Relaxed point defects in Tl4BrCl3 (Im-3m)

Each is one defect in a periodic cell, named by the atoms that it adds and removes. Nearby atoms may have rearranged, and its site needn't be the most stable one. Unless it was free, the lattice is the bulk crystal's, which may come from another functional.

S in place of one Cl atom (Br6Cl17STl24, charge -1), relaxed in r2SCAN+rVV10:
48
Lattice="-7.6708 0 7.6708 -7.6708 0 -7.6708 -3.8354 -11.5063 -3.8354" pbc="T T T"
Tl -9.899 -5.942 -9.356
S -11.534 -7.69 -7.714
Tl -9.924 -9.355 -5.99
Tl -13.084 -5.988 -5.954
Tl -9.745 -1.763 -5.764
Tl -13.61 -9.661 -5.722
Tl -9.385 -5.65 -5.684
Tl -5.903 -1.989 -5.728
Tl -6.022 -9.693 -5.604
Br -11.545 -11.5 -3.846
Br -3.844 -11.502 -3.835
Cl -15.297 -7.711 -3.832
Cl -11.466 -7.671 -3.764
Cl -7.627 -7.617 -3.825
Br -11.513 -3.833 -3.848
Cl -7.681 -3.819 -3.838
Br -3.858 -3.833 -3.816
Cl -7.662 -0.059 -3.845
Cl -11.496 -0.002 -3.815
Tl -9.358 -9.67 -2.116
Tl -13.653 -5.69 -2.071
Tl -17.126 -9.602 -2.001
Tl -9.431 -2.016 -1.963
Tl -5.906 -5.657 -1.924
Tl -13.258 -1.848 -1.865
Tl -5.62 -1.758 -1.915
Tl -13.25 -9.555 -1.808
Tl -9.775 -5.8 -1.81
Tl -5.498 -9.368 -1.749
Br -15.295 -7.662 0.006
Cl -11.522 -7.677 -0.022
Br -7.764 -7.665 0.005
Cl -15.303 -3.829 0.029
Cl -11.484 -3.836 0.009
Cl -7.655 -3.833 0.001
Cl -3.808 -3.783 0.014
Cl -3.859 -0.073 -0.017
Cl -11.527 -0.03 -0.003
Tl -9.811 -9.565 1.77
Tl -13.195 -5.834 1.837
Tl -5.917 -2.054 1.933
Tl -9.766 -1.849 1.869
Tl -9.32 -5.689 2.12
Cl -11.45 -7.677 3.755
Cl -11.48 -0.002 3.822
Cl -7.657 -0.007 3.821
Cl -7.669 -3.759 3.852
Tl -9.439 -2.066 5.744

S in place of one Cl atom (Br6Cl17STl24, charge +1), relaxed in r2SCAN+rVV10:
48
Lattice="-7.6708 0 7.6708 -7.6708 0 -7.6708 -3.8354 -11.5063 -3.8354" pbc="T T T"
Cl -11.488 -11.352 -7.627
Br -7.823 -7.66 -7.632
Cl -7.61 -3.763 -7.549
Tl -5.839 -9.653 -5.784
Tl -5.805 -5.665 -5.79
Tl -9.651 -1.957 -5.799
Tl -5.777 -1.867 -5.704
Tl -13.44 -9.635 -5.637
Tl -9.574 -9.62 -5.637
Tl -9.546 -5.752 -5.573
Tl -13.435 -5.71 -5.639
Cl -7.757 -3.751 -3.94
Br -11.493 -11.474 -3.764
Br -3.847 -11.432 -3.826
Cl -15.383 -7.667 -3.796
Cl -11.515 -7.676 -3.784
Cl -7.623 -7.675 -3.795
Br -11.493 -3.868 -3.758
Br -3.85 -3.904 -3.821
Cl -11.558 -0.061 -3.741
Cl -3.801 -0.061 -3.708
Tl -17.03 -9.79 -1.913
Tl -5.972 -9.842 -1.905
S -3.855 -7.667 -1.875
Tl -13.441 -5.771 -1.86
Tl -17.078 -5.498 -1.853
Tl -6.001 -5.521 -1.906
Tl -9.532 -1.914 -1.931
Tl -5.76 -1.929 -1.898
Tl -13.405 -9.561 -1.847
Tl -9.582 -9.569 -1.843
Tl -9.621 -5.759 -1.784
Tl -13.405 -1.951 -1.848
Cl -3.931 -0.085 -0.093
Cl -11.512 -11.493 0.034
Br -7.52 -7.671 0.046
Cl -11.512 -3.858 0.043
Cl -11.395 -0.051 -0.046
Cl -11.494 -7.68 0.144
Cl -3.833 -3.992 0.056
Cl -7.734 -3.776 0.104
Tl -9.492 -9.691 1.894
Tl -9.489 -5.663 1.938
Tl -9.621 -1.888 1.939
Tl -5.749 -1.911 1.954
Cl -11.506 -7.685 3.749
Cl -7.566 -3.805 3.796
Tl -9.539 -1.916 5.74

S in place of one Cl atom (Br6Cl17STl24, charge +3), relaxed in r2SCAN+rVV10:
48
Lattice="-7.6708 0 7.6708 -7.6708 0 -7.6708 -3.8354 -11.5063 -3.8354" pbc="T T T"
Br -11.469 -11.408 -11.438
Br -8.031 -7.876 -7.788
Cl -7.811 -11.448 -7.746
Cl -11.265 -11.006 -7.725
Cl -7.66 -3.803 -7.582
Tl -5.885 -9.701 -5.773
Tl -5.84 -5.705 -5.835
Tl -9.684 -1.995 -5.778
Tl -5.888 -2.098 -5.689
Tl -13.509 -9.506 -5.566
Tl -9.558 -5.718 -5.608
Tl -9.556 -9.577 -5.391
Br -3.874 -3.902 -3.852
Cl -15.404 -7.629 -3.82
Cl -11.509 -7.631 -3.808
Cl -7.566 -7.628 -3.823
Br -11.494 -3.88 -3.76
Cl -7.754 -3.822 -3.786
Cl -11.466 -0.081 -3.665
Cl -15.59 -11.169 -3.459
S -3.463 -8.03 -2.001
Tl -6.052 -9.862 -1.925
Tl -13.399 -5.791 -1.906
Tl -5.875 -5.607 -1.869
Tl -17.014 -5.443 -1.944
Tl -13.447 -1.964 -1.883
Tl -9.574 -2.017 -1.904
Tl -5.763 -1.921 -1.873
Tl -9.588 -9.61 -1.809
Tl -13.219 -9.478 -1.803
Tl -9.607 -5.79 -1.823
Tl -17.044 -9.922 -1.715
Cl -3.898 -0.132 -0.076
Cl -11.545 -11.5 0.02
Br -7.52 -7.678 0.014
Cl -3.802 -3.911 0.042
Cl -7.628 -3.812 -0.008
Cl -11.515 -3.74 0.017
Br -7.761 -0.014 0.042
Cl -11.531 -7.639 0.2
Tl -9.546 -9.671 1.781
Tl -9.437 -5.644 1.855
Tl -5.767 -1.915 1.945
Tl -5.764 -5.648 2
Tl -9.6 -1.933 1.957
Cl -11.425 -7.735 3.692
Cl -7.567 -3.749 3.786
Tl -9.554 -1.91 5.777

S in place of one Cl atom (Br6Cl17STl24, atomic moments summing to 0.7 μB), relaxed in r2SCAN+rVV10:
48
Lattice="-7.6708 0 7.6708 -7.6708 0 -7.6708 -3.8354 -11.5063 -3.8354" pbc="T T T"
S -11.575 -7.589 -7.603
Br -7.673 -0.009 -7.645
Tl -13.029 -5.826 -6.15
Tl -9.835 -9.451 -5.839
Tl -9.733 -1.82 -5.8
Tl -9.348 -5.691 -5.705
Tl -5.904 -1.974 -5.66
Tl -5.937 -9.651 -5.634
Tl -13.598 -9.569 -5.635
Br -11.58 -3.914 -3.931
Cl -15.41 -11.495 -3.769
Cl -15.355 -7.677 -3.831
Cl -11.508 -7.691 -3.772
Cl -7.697 -7.703 -3.84
Cl -7.708 -3.799 -3.808
Br -3.84 -3.837 -3.835
Cl -11.475 -0.024 -3.777
Cl -7.68 -0.03 -3.819
Cl -3.854 -0.001 -3.843
Tl -5.919 -5.753 -2.133
Tl -13.611 -5.735 -2.087
Tl -9.443 -9.66 -2.011
Tl -17.131 -9.633 -1.976
Tl -9.481 -1.969 -1.989
Tl -9.75 -5.808 -1.86
Tl -13.273 -9.549 -1.81
Tl -2.122 -5.852 -1.798
Tl -13.286 -1.884 -1.823
Tl -5.615 -1.84 -1.847
Tl -5.581 -9.466 -1.743
Br -15.328 -7.689 -0.003
Cl -11.507 -7.668 -0.014
Br -7.734 -7.676 -0.013
Cl -15.296 -3.821 -0.004
Cl -11.435 -3.823 -0.018
Cl -3.765 -3.781 -0.018
Br -7.723 -0.047 -0.022
Cl -3.849 -0.024 0.019
Cl -7.507 -3.921 0.074
Tl -13.209 -5.797 1.744
Tl -9.764 -9.53 1.83
Tl -9.747 -1.855 1.879
Tl -9.369 -5.686 2.017
Tl -5.904 -1.927 2.023
Cl -11.517 -7.678 3.805
Cl -7.669 -3.807 3.834
Cl -7.674 -0.003 3.857
Tl -9.437 -1.99 5.69

S in place of one Cl atom (Br6Cl17STl24, charge +2, atomic moments summing to 0.8 μB), relaxed in r2SCAN+rVV10:
48
Lattice="-7.6708 0 7.6708 -7.6708 0 -7.6708 -3.8354 -11.5063 -3.8354" pbc="T T T"
Br -11.465 -11.407 -11.466
Br -7.853 -7.714 -7.66
Cl -11.413 -11.108 -7.606
Cl -7.624 -3.736 -7.556
Tl -9.723 -2.065 -5.876
Tl -5.872 -9.678 -5.78
Tl -5.838 -1.928 -5.667
Tl -13.468 -5.648 -5.628
Tl -13.472 -9.62 -5.545
Tl -9.528 -9.611 -5.509
Tl -9.483 -5.764 -5.526
Cl -15.433 -7.654 -3.768
Cl -11.5 -7.666 -3.818
Cl -7.561 -7.591 -3.752
Br -3.853 -3.931 -3.806
Cl -7.739 -3.762 -3.779
Cl -15.343 -11.491 -3.72
Br -11.488 -11.504 -3.742
Br -11.484 -3.868 -3.729
Cl -11.559 -0.092 -3.733
S -3.823 -7.689 -2.049
Tl -6.008 -9.935 -1.873
Tl -17.125 -9.747 -1.864
Tl -13.375 -5.907 -1.922
Tl -5.923 -5.576 -1.909
Tl -16.996 -5.454 -1.852
Tl -9.619 -1.901 -1.897
Tl -5.772 -1.885 -1.907
Tl -13.395 -9.61 -1.826
Tl -9.64 -9.53 -1.782
Tl -9.607 -5.786 -1.789
Tl -13.437 -1.999 -1.835
Cl -3.884 -0.147 -0.087
Cl -11.524 -11.469 0.029
Br -7.439 -7.667 0.024
Cl -3.862 -4.014 0.046
Cl -11.504 -3.813 0.036
Cl -7.656 -3.824 -0.018
Cl -11.5 -7.674 0.188
Tl -13.485 -5.646 1.787
Tl -9.449 -9.729 1.877
Tl -9.459 -5.67 1.88
Tl -9.637 -1.945 1.903
Tl -5.767 -1.886 1.986
Cl -11.503 -7.679 3.602
Cl -7.595 -3.75 3.796
Cl -11.496 -0.02 3.811
Tl -9.551 -1.86 5.679
